Relaxed structures: Fm-3m SrF2(111) on Pnma MoO3(100)

2 cells of SrF2(111) on 2 of MoO3(100), with [10-1] along [001]; the film is strained by +4.3% and −4.4% in the plane and +0.5% along its normal. The learned potential PET-MAD placed the film on the substrate, for up to three pairs of terminations. DFT then relaxed up to 6 Å on each side of the interface, with the rest of the substrate held and the rest of the film rigid, and the same atoms of each slab alone.

The interface (24 F, 12 Mo, 36 O and 12 Sr atoms), relaxed in r2SCAN+rVV10:
84
Lattice="0 3.9015 0 -7.3737 0 0 0 0 53.76" pbc="T T F"
O -6.455 0.112 6.718
O -2.768 0.112 6.718
Mo -6.454 0.282 8.374
Mo -2.768 0.282 8.374
O -6.456 2.015 8.59
O -2.769 2.015 8.59
O -4.612 3.886 8.915
O -0.925 3.886 8.915
O -6.456 0.001 10.752
O -2.769 0.001 10.752
O -4.614 1.88 11.052
O -0.927 1.88 11.052
Mo -4.61 3.609 11.279
Mo -0.923 3.609 11.279
O -4.609 3.767 12.944
O -0.922 3.767 12.944
O -6.452 1.817 13.539
O -2.765 1.817 13.539
Mo -6.452 1.651 15.205
Mo -2.765 1.651 15.205
O -6.452 3.819 15.427
O -2.765 3.819 15.427
O -4.609 1.95 15.736
O -0.922 1.95 15.736
O -6.452 1.951 17.556
O -2.765 1.951 17.556
O -4.609 0.082 17.864
O -0.922 0.082 17.864
Mo -4.609 2.25 18.086
Mo -0.922 2.25 18.086
O -4.609 2.085 19.752
O -0.922 2.085 19.752
O -6.452 0.134 20.347
O -2.765 0.134 20.347
Mo -6.456 0.3 22.011
Mo -2.769 0.3 22.011
O -6.458 2.03 22.232
O -2.77 2.03 22.232
O -4.613 0.001 22.536
O -0.927 0.005 22.546
O -6.456 0.005 24.372
O -2.773 0.002 24.379
O -4.612 1.869 24.689
O -0.928 1.886 24.705
Mo -4.617 3.601 24.913
Mo -0.928 3.621 24.912
O -4.629 3.747 26.574
O -0.921 3.808 26.57
F -2.876 0.829 28.494
F -6.562 2.697 28.479
Sr -0.44 0.768 29.316
Sr -4.129 2.759 29.32
F -5.391 0.791 30.168
F -1.7 2.736 30.168
F -0.386 0.785 31.794
F -4.073 2.742 31.794
Sr -1.648 2.737 32.65
Sr -5.336 0.79 32.651
F -2.911 0.788 33.488
F -6.598 2.739 33.488
F -5.3 0.79 35.141
F -1.613 2.74 35.141
Sr -2.876 0.79 35.99
Sr -6.563 2.74 35.99
F -0.453 0.788 36.837
F -4.14 2.739 36.837
F -2.842 0.79 38.49
F -6.529 2.74 38.49
Sr -0.418 0.79 39.339
Sr -4.105 2.74 39.339
F -5.369 0.788 40.186
F -1.682 2.739 40.186
F -0.385 0.79 41.839
F -4.071 2.74 41.839
Sr -5.337 0.789 42.688
Sr -1.65 2.74 42.688
F -2.911 0.789 43.541
F -6.597 2.739 43.541
F -5.279 0.787 45.168
F -1.592 2.738 45.168
Sr -2.856 0.786 46.017
Sr -6.543 2.737 46.017
F -0.397 0.786 46.848
F -4.084 2.736 46.848

The strained slab of Fm-3m SrF2(111) alone (24 F and 12 Sr atoms), relaxed in r2SCAN+rVV10:
36
Lattice="0 3.9015 0 -7.3737 0 0 0 0 32" pbc="T T F"
F -2.916 0.788 6.817
F -6.601 2.738 6.816
Sr -0.453 0.787 7.647
Sr -4.141 2.737 7.648
F -5.41 0.786 8.499
F -1.72 2.736 8.496
F -0.406 0.787 10.123
F -4.093 2.737 10.124
Sr -5.361 0.787 10.976
Sr -1.673 2.737 10.976
F -2.934 0.785 11.824
F -6.62 2.736 11.824
F -5.323 0.787 13.477
F -1.637 2.738 13.477
Sr -2.899 0.787 14.325
Sr -6.586 2.738 14.325
F -0.476 0.785 15.173
F -4.163 2.736 15.173
F -2.865 0.787 16.826
F -6.552 2.738 16.826
Sr -0.441 0.787 17.674
Sr -4.128 2.738 17.674
F -5.391 0.785 18.522
F -1.705 2.736 18.522
F -0.407 0.787 20.175
F -4.094 2.738 20.175
Sr -5.36 0.787 21.023
Sr -1.673 2.738 21.023
F -2.933 0.786 21.876
F -6.62 2.737 21.876
F -5.302 0.784 23.503
F -1.615 2.735 23.503
Sr -2.879 0.784 24.352
Sr -6.566 2.734 24.352
F -0.42 0.783 25.184
F -4.107 2.734 25.184
